Relaxed surfaces of BaK5Nb6O18 (Immm)

Miller indices refer to the conventional cell with roughly a = 5.7 Å, b = 17.0 Å, c = 8.0 Å. A slab's termination, or an adsorbate's site, needn't be the most stable one. Unless it was free, the lattice is the bulk crystal's, which may come from another functional.

A (130) slab (3 Ba, 15 K, 18 Nb and 54 O atoms), relaxed in r2SCAN with the first 30 atoms held:
90
Lattice="8.0311 0 0 -4.0155 12.0431 0 0 0 25.857" pbc="T T F"
K 4.016 -0.001 11.917
O 1.997 2.02 11.919
O 6.034 2.02 11.919
Ba 0 4.014 11.918
K 4.016 4.014 11.918
O -1.997 6.008 11.916
O 1.997 6.008 11.916
K 0 8.032 11.921
K 4.016 8.029 11.919
O -2.008 10.036 11.918
O 2.008 10.036 11.918
K 4.016 12.039 11.914
O 1.997 0.001 13.939
O 6.034 0.001 13.939
O 0 2.007 13.925
Nb 2.035 2.007 13.925
O 4.016 2.007 13.925
Nb 5.997 2.007 13.925
O 1.997 4.013 13.911
O 6.034 4.013 13.911
O 0 6.009 13.913
Nb 2.021 6.039 13.943
O 4.016 6.025 13.928
Nb 6.01 6.039 13.943
O -2.008 8.029 13.925
O 2.008 8.029 13.925
Nb -1.994 10.018 13.907
O 0 10.032 13.921
Nb 1.994 10.018 13.907
O 4.016 10.048 13.937
K 0 0.027 7.777
K 4.016 0.047 7.785
K 0 4.015 7.78
K 4.016 4.05 7.765
K 4.016 8.074 7.821
O 2.005 2.008 7.893
O 6.026 2.008 7.893
O -1.946 6.068 7.905
O 1.946 6.068 7.905
Ba 0 8.065 7.884
O -1.955 9.974 7.921
O 1.955 9.974 7.921
Nb 2.02 2.046 9.714
Nb 6.011 2.046 9.714
O 4.016 6.004 9.849
Nb 2.031 6.062 9.756
Nb 6 6.062 9.756
Nb -2.021 10.108 9.774
Nb 2.021 10.108 9.774
O 0 2.01 9.889
O 4.016 1.996 9.862
O 1.987 4.007 9.886
O 6.044 4.007 9.886
O 0 6.011 9.89
O -1.974 8.006 9.872
O 1.974 8.006 9.872
O 0 9.982 9.876
O 4.016 10.009 9.867
O -2.007 12.029 9.862
O 2.007 12.029 9.862
Ba 0 0.001 15.992
K 0 4.03 15.994
K 4.016 4.022 15.978
K 0 8.022 15.976
K 4.016 8.021 15.991
K 0 12.037 15.991
O 2.011 2.006 16.061
O 6.02 2.006 16.061
O 2.009 6.021 16.065
O 6.022 6.021 16.065
O -2.007 10.035 16.064
O 2.007 10.035 16.064
Nb 2.025 2.03 17.918
Nb 6.006 2.03 17.918
Nb -2.008 6.021 17.907
Nb 2.008 6.021 17.907
Nb -1.991 10.011 17.914
Nb 1.991 10.011 17.914
O 1.993 -0.001 18.083
O 6.038 -0.001 18.083
O 0 1.992 18.071
O 4.016 2.004 18.123
O 2.007 4.01 18.122
O 6.024 4.01 18.122
O 0 6.021 18.126
O 4.016 6.02 18.127
O -2.008 8.03 18.12
O 2.008 8.03 18.12
O 0 10.035 18.135
O 4.016 10.048 18.084

A (001) slab (3 Ba, 15 K, 18 Nb and 54 O atoms), relaxed in r2SCAN with the first 30 atoms held:
90
Lattice="5.6769 0 0 0 17.0323 0 0 0 25.8656" pbc="T T F"
K 0 0 11.916
O 2.838 0 11.916
O 0 2.844 11.916
K 2.838 2.84 11.916
K 0 5.673 11.916
O 2.838 5.695 11.916
O 0 8.516 11.916
Ba 2.838 8.516 11.916
O 2.838 11.338 11.916
K 0 11.36 11.916
O 0 14.189 11.916
K 2.838 14.192 11.916
Nb 2.838 0 13.897
O 1.41 1.409 13.934
O 4.266 1.409 13.934
Nb 0 2.864 13.91
O 1.419 4.258 13.923
O 4.258 4.258 13.923
Nb 2.838 5.652 13.937
O 1.428 7.107 13.912
O 4.249 7.107 13.912
O 1.428 9.925 13.912
O 4.249 9.925 13.912
Nb 2.838 11.38 13.937
O 1.419 12.774 13.923
O 4.258 12.774 13.923
Nb 0 14.169 13.91
O 1.41 15.624 13.934
O 4.266 15.624 13.934
Nb 0 8.516 13.95
K 2.838 8.516 7.733
K 2.838 2.862 7.823
K 0 5.671 7.759
K 0 11.362 7.759
K 2.838 14.171 7.823
Ba 0 0 7.9
O 2.838 0 7.912
O 0 2.757 7.918
O 2.838 5.681 7.896
O 0 8.516 7.876
O 2.838 11.352 7.896
O 0 14.275 7.918
Nb 2.838 5.679 9.717
Nb 0 8.516 9.694
Nb 2.838 11.354 9.717
Nb 2.838 0 9.799
Nb 0 2.888 9.771
Nb 0 14.144 9.771
O 1.401 1.394 9.865
O 4.276 1.394 9.865
O 1.419 4.256 9.861
O 4.258 4.256 9.861
O 1.43 7.111 9.881
O 4.247 7.111 9.881
O 1.43 9.922 9.881
O 4.247 9.922 9.881
O 1.419 12.776 9.861
O 4.258 12.776 9.861
O 1.401 15.638 9.865
O 4.276 15.638 9.865
Ba 0 0 15.993
K 2.838 2.855 15.991
K 0 5.689 15.971
K 2.838 8.516 15.986
K 0 11.344 15.971
K 2.838 14.178 15.991
O 2.838 0 16.059
O 0 2.845 16.06
O 2.838 5.685 16.065
O 0 8.516 16.067
O 2.838 11.347 16.065
O 0 14.187 16.06
Nb 2.838 0 17.932
Nb 0 2.903 17.915
Nb 2.838 5.712 17.905
Nb 0 8.516 17.908
Nb 2.838 11.32 17.905
Nb 0 14.129 17.915
O 1.41 1.408 18.083
O 4.266 1.408 18.083
O 1.417 4.257 18.124
O 4.26 4.257 18.124
O 1.421 7.096 18.12
O 4.256 7.096 18.12
O 1.421 9.937 18.12
O 4.256 9.937 18.12
O 1.417 12.775 18.124
O 4.26 12.775 18.124
O 1.41 15.624 18.083
O 4.266 15.624 18.083

A (110) slab (2 Ba, 10 K, 12 Nb and 36 O atoms), relaxed in r2SCAN with the first 24 atoms held:
60
Lattice="8.0311 0 0 -4.0155 8.9767 0 0 0 26.5825" pbc="T T F"
O 1.997 0.891 11.478
O 6.034 0.891 11.478
K 0 5.385 11.49
K 4.016 5.382 11.489
O 2.008 3.591 12.388
O 6.023 3.591 12.388
Nb -1.981 8.079 12.388
O 0 8.079 12.388
Nb 1.981 8.079 12.388
O 4.016 8.079 12.388
K 0 1.8 13.287
K 4.016 1.797 13.286
O -2.019 6.291 13.297
O 2.019 6.291 13.297
Nb -1.994 4.465 14.175
O 0 4.484 14.181
Nb 1.994 4.465 14.175
O 4.016 4.505 14.188
O -2.019 8.964 14.188
O 2.019 8.964 14.188
O 2.008 2.693 15.08
O 6.023 2.693 15.08
K 0 7.182 15.08
Ba 4.016 7.182 15.08
O 5.18 6.206 7.486
K 4.12 3.346 7.766
O 2.791 7.194 7.764
O 0.003 6.456 8.327
O 2.064 1.737 8.877
O 5.987 1.766 8.891
Nb -1.8 6.105 8.87
Nb 1.816 6.252 8.884
Ba -0.015 0.187 9.225
O 2.278 4.521 9.386
K 4.02 0.124 9.603
O 5.998 4.467 9.637
O -2.143 7.303 10.31
Nb 2.046 2.592 10.516
O 1.981 7.213 10.474
Nb 6.033 2.586 10.554
O 0.028 2.7 10.556
O 4.027 2.705 10.618
O 0 0.877 15.957
O 4.013 0.797 16.058
Nb 2.028 1.074 16.112
Nb 5.996 1.072 16.108
O -2.041 5.364 16.117
O 2.05 5.358 16.126
K -0.003 3.508 16.946
O -2.259 8.081 17.138
O 2.249 8.083 17.126
O 1.914 1.858 17.736
O 6.114 1.854 17.734
Nb -1.814 6.365 17.698
Nb 1.816 6.37 17.698
O 0.001 6.148 18.2
K 4.014 3.389 18.283
K -0.005 0.32 18.829
O 5.299 5.727 19.03
O 2.739 5.762 19.042

A (141) slab (4 Ba, 20 K, 24 Nb and 72 O atoms), relaxed in r2SCAN with the first 46 atoms held:
120
Lattice="9.8349 0 0 1.6362 12.589 0 0 0 29.3636" pbc="T T F"
Nb 1.659 10.017 12.34
O 1.638 5.544 12.588
K 6.556 5.544 12.588
O 2.453 11.845 12.574
O 7.378 11.825 12.593
Nb 1.65 1.078 12.876
O 2.459 2.88 13.114
O 7.376 2.88 13.114
O 3.277 9.175 13.114
Ba 8.194 9.175 13.114
Nb 3.267 4.683 13.351
O 3.279 0.217 13.64
K 8.197 0.217 13.64
O 9.011 6.525 13.635
O 4.101 6.505 13.653
Nb 4.894 8.333 13.887
K 9.835 3.84 14.158
O 4.917 3.852 14.172
O 5.75 10.129 14.151
O 10.639 10.127 14.152
Nb 6.544 11.972 14.434
O 0.82 1.173 14.682
O 5.738 1.173 14.682
K 1.638 7.468 14.682
O 6.556 7.468 14.682
Nb 6.568 2.964 14.93
O 2.473 4.809 15.212
O 7.362 4.807 15.213
K 3.277 11.096 15.205
O 8.194 11.084 15.192
Nb 8.217 6.603 15.476
K 3.279 2.13 15.724
O 8.197 2.13 15.723
O 4.101 8.411 15.728
O 9.011 8.431 15.71
Nb 9.845 10.253 16.012
Ba 4.917 5.761 16.25
O 9.835 5.761 16.25
O 5.736 12.055 16.25
O 10.653 12.055 16.25
Nb 9.825 1.269 16.487
O 0.824 3.091 16.789
O 5.734 3.111 16.771
O 1.638 9.392 16.776
K 6.556 9.392 16.776
Nb 1.618 4.919 17.023
O 2.575 9.46 7.563
K 6.785 1.539 8.209
O 1.906 1.478 8.274
O 7.602 7.919 8.491
K 8.327 5.378 8.777
O 4.242 2.721 8.949
K 10.02 9.005 8.918
Nb 3.656 9.85 8.89
O 4.344 11.612 8.875
O 9.223 11.695 9.032
O 5.464 5.727 9.05
Nb 3.289 0.918 9.258
O 4.943 8.567 9.356
O 8.866 2.619 9.497
Ba 0.019 0.107 9.795
O 5.095 0.127 9.775
Nb 4.995 4.22 9.869
O 10.583 6.289 10
Nb 6.808 8.221 10.038
K 1.506 3.698 10.142
O 2.532 9.936 10.395
O 6.562 3.569 10.515
O 7.4 9.929 10.474
Nb 8.288 11.827 10.608
O 2.552 1.03 10.954
K 3.295 7.213 11.015
O 7.455 0.917 11.084
O 8.073 7.159 11.057
Nb 8.341 2.797 11.275
O 3.993 4.608 11.403
O 9.037 4.556 11.536
O 9.899 10.841 11.521
Nb 9.921 6.406 11.691
K 5.022 10.892 11.658
O 9.915 1.89 11.974
O 10.652 8.218 12.02
O 5.698 8.182 12.102
K 5.008 1.824 12.179
K 6.426 0.492 17.146
O 1.579 0.446 17.316
O 2.49 6.708 17.362
O 7.462 6.774 17.45
Nb 3.216 8.599 17.644
K 8.146 3.947 17.796
O 3.254 4.096 17.813
O 4.13 10.371 17.79
O 9.01 10.296 17.937
Nb 4.751 12.216 18.126
O 4.026 1.431 18.344
K 9.978 7.747 18.385
O 8.951 1.218 18.499
O 5.047 7.736 18.665
Nb 4.752 3.157 18.752
O 0.685 4.987 18.921
O 5.741 5.099 18.891
K 1.689 11.216 18.948
O 6.53 11.315 18.953
Nb 6.616 6.741 19.093
O 2.546 8.738 19.321
O 6.486 2.289 19.545
Nb 8.017 10.451 19.478
O 4.021 12.283 19.818
O 7.463 8.711 19.85
Nb 7.863 1.127 20.024
Ba 1.552 2.298 20.041
K 3.215 6.069 20.115
O 3.919 3.42 20.318
O 7.9 5.992 20.348
O 9.07 11.817 20.385
Nb 9.794 5.506 20.64
K 4.602 9.795 20.553
O 10.694 6.96 21.066
O 8.952 1.692 21.268
O 0.541 4.156 21.647
